Relaxed crystal structures

TbNi3As2 (C2/m), relaxed in r2SCAN:
{"group": "C2/m", "cell": {"a": 15.411, "b": 3.835, "c": 9.336, "beta": 106.34}, "sites": [["Tb", "2a", 0, 0, 0], ["Tb", "4i", 0.1554, 0, 0.7017], ["Ni", "2d", 0, 0.5, 0.5], ["Ni", "4i", 0.0463, 0, 0.3439], ["Ni", "4i", 0.2156, 0, 0.3878], ["Ni", "4i", 0.3276, 0, 0.0326], ["Ni", "4i", 0.3738, 0, 0.7957], ["As", "4i", 0.2001, 0, 0.1278], ["As", "4i", 0.3584, 0, 0.5433], ["As", "4i", 0.4674, 0, 0.2191]]}

Pr2Ni3Ga (Imm2), relaxed in r2SCAN:
{"group": "Imm2", "cell": {"a": 3.985, "b": 4.041, "c": 14.551}, "sites": [["Pr", "2a", 0, 0, 0], ["Pr", "2b", 0, 0.5, 0.2639], ["Ni", "2a", 0, 0, 0.4215], ["Ni", "2a", 0, 0, 0.5835], ["Ni", "2b", 0, 0.5, 0.8368], ["Ga", "2b", 0, 0.5, 0.6698]]}

Pr2Ni3Ga (R-3m), relaxed in r2SCAN:
{"group": "R-3m", "cell": {"a": 5.408, "c": 12.287}, "sites": [["Pr", "6c", 0, 0, 0.3756], ["Ni", "9d", 0.5, 0, 0.5], ["Ga", "3a", 0, 0, 0]]}

Pr2Ni3Ga (R-3m), relaxed in PBEsol:
{"group": "R-3m", "cell": {"a": 5.352, "c": 12.237}, "sites": [["Pr", "6c", 0, 0, 0.3766], ["Ni", "9d", 0.5, 0, 0.5], ["Ga", "3a", 0, 0, 0]]}

CaNi3Ga2 (P6/mmm), relaxed in r2SCAN:
{"group": "P6/mmm", "cell": {"a": 5.217, "c": 3.76}, "sites": [["Ca", "1a", 0, 0, 0], ["Ni", "3g", 0.5, 0, 0.5], ["Ga", "2c", "1/3", "2/3", 0]]}

CaNi3Ga2 (P6/mmm), relaxed in r2SCAN:
{"group": "P6/mmm", "cell": {"a": 8.988, "c": 3.808}, "sites": [["Ca", "1a", 0, 0, 0], ["Ca", "2d", "1/3", "2/3", 0.5], ["Ni", "6l", 0.1774, 0.3548, 0], ["Ni", "3f", 0.5, 0, 0], ["Ga", "6k", 0.3223, 0, 0.5]]}

Ni3InGa2 (P6/mmm), relaxed in r2SCAN:
{"group": "P6/mmm", "cell": {"a": 5.115, "c": 3.913}, "sites": [["Ni", "3f", 0.5, 0, 0], ["In", "1a", 0, 0, 0], ["Ga", "2d", "1/3", "2/3", 0.5]]}

RbNi3As2 (C2/m), relaxed in r2SCAN:
{"group": "C2/m", "cell": {"a": 14.695, "b": 3.737, "c": 8.718, "beta": 111.34}, "sites": [["Rb", "4i", 0.1453, 0, 0.0475], ["Ni", "4i", 0.0488, 0, 0.4061], ["Ni", "4i", 0.3146, 0, 0.5442], ["Ni", "4i", 0.4202, 0, 0.3783], ["As", "4i", 0.1858, 0, 0.6429], ["As", "4i", 0.4703, 0, 0.7533]]}
